Relaxed structures: Pm-3m TiIr3(111) on Pm-3m ZrRh3(111)

1 cell of TiIr3(111) on 1 of ZrRh3(111), with [01-1] along [10-1]; the film is strained by +2.1% and +2.1% in the plane and −0.8% along its normal. The learned potential PET-MAD placed the film on the substrate, for up to three pairs of terminations. DFT then relaxed up to 6 Å on each side of the interface, with the rest of the substrate held and the rest of the film rigid, and the same atoms of each slab alone.

The interface (18 Ir, 18 Rh, 6 Ti and 6 Zr atoms), relaxed in r2SCAN+rVV10:
48
Lattice="5.5464 0 0 -2.7732 4.8034 0 0 0 38.4" pbc="T T F"
Rh 0.003 1.613 7.009
Zr 2.776 1.602 7.031
Rh -1.376 3.999 7.006
Rh 1.379 4.001 7.006
Rh 1.391 0.806 9.207
Rh 4.155 0.804 9.209
Zr -0.004 3.205 9.211
Rh 2.773 3.197 9.208
Zr 0 0 11.469
Rh 2.773 0 11.469
Rh -1.387 2.402 11.469
Rh 1.387 2.402 11.469
Rh -0.001 1.603 13.725
Zr 2.774 1.6 13.724
Rh -1.386 4.002 13.724
Rh 1.384 4.002 13.725
Rh 1.39 0.802 15.981
Rh 4.161 0.798 15.978
Zr -0.002 3.202 15.997
Rh 2.772 3.196 15.981
Zr 2.773 4.801 18.21
Rh 2.774 0.026 18.263
Rh 1.409 2.386 18.265
Rh 4.135 2.384 18.262
Ir 0.002 1.628 20.485
Ti 2.772 1.601 20.464
Ir -1.358 3.983 20.483
Ir 1.362 3.983 20.485
Ir 1.39 0.795 22.657
Ir 4.171 0.791 22.658
Ti 0.002 3.198 22.678
Ir 2.777 3.197 22.656
Ir 1.402 2.389 24.856
Ir 4.161 2.391 24.86
Ti -2.767 4.796 24.858
Ir 0.007 4.802 24.86
Ir 0.013 1.593 27.048
Ti 2.786 1.591 27.049
Ir -1.373 3.992 27.049
Ir 1.399 3.992 27.047
Ir 1.4 0.79 29.255
Ir 4.172 0.791 29.256
Ti 0.007 3.185 29.313
Ir 2.785 3.192 29.255
Ti -2.76 4.796 31.305
Ir -1.348 2.406 31.395
Ir 1.378 2.402 31.396
Ir 0.014 4.761 31.394

The strained slab of Pm-3m TiIr3(111) alone (18 Ir and 6 Ti atoms), relaxed in r2SCAN+rVV10:
24
Lattice="5.5464 0 0 -2.7732 4.8034 0 0 0 24" pbc="T T F"
Ir -0.004 1.641 6.583
Ti 2.77 1.596 6.62
Ir -1.377 3.99 6.579
Ir 1.344 3.976 6.583
Ir 1.395 0.808 8.7
Ir 4.142 0.804 8.698
Ti -0.007 3.2 8.687
Ir 2.765 3.181 8.7
Ir 1.386 2.395 10.897
Ir 4.154 2.396 10.899
Ir -0.004 4.802 10.899
Ti 2.773 4.796 10.944
Ir -0.001 1.597 13.095
Ti 2.772 1.595 13.096
Ir -1.387 3.997 13.096
Ir 1.385 3.997 13.095
Ir 1.386 0.795 15.303
Ir 4.158 0.796 15.303
Ir 2.77 3.197 15.303
Ti -0.007 3.19 15.36
Ir -1.362 2.41 17.442
Ir 1.364 2.406 17.443
Ir 0 4.766 17.442
Ti 2.772 4.8 17.352
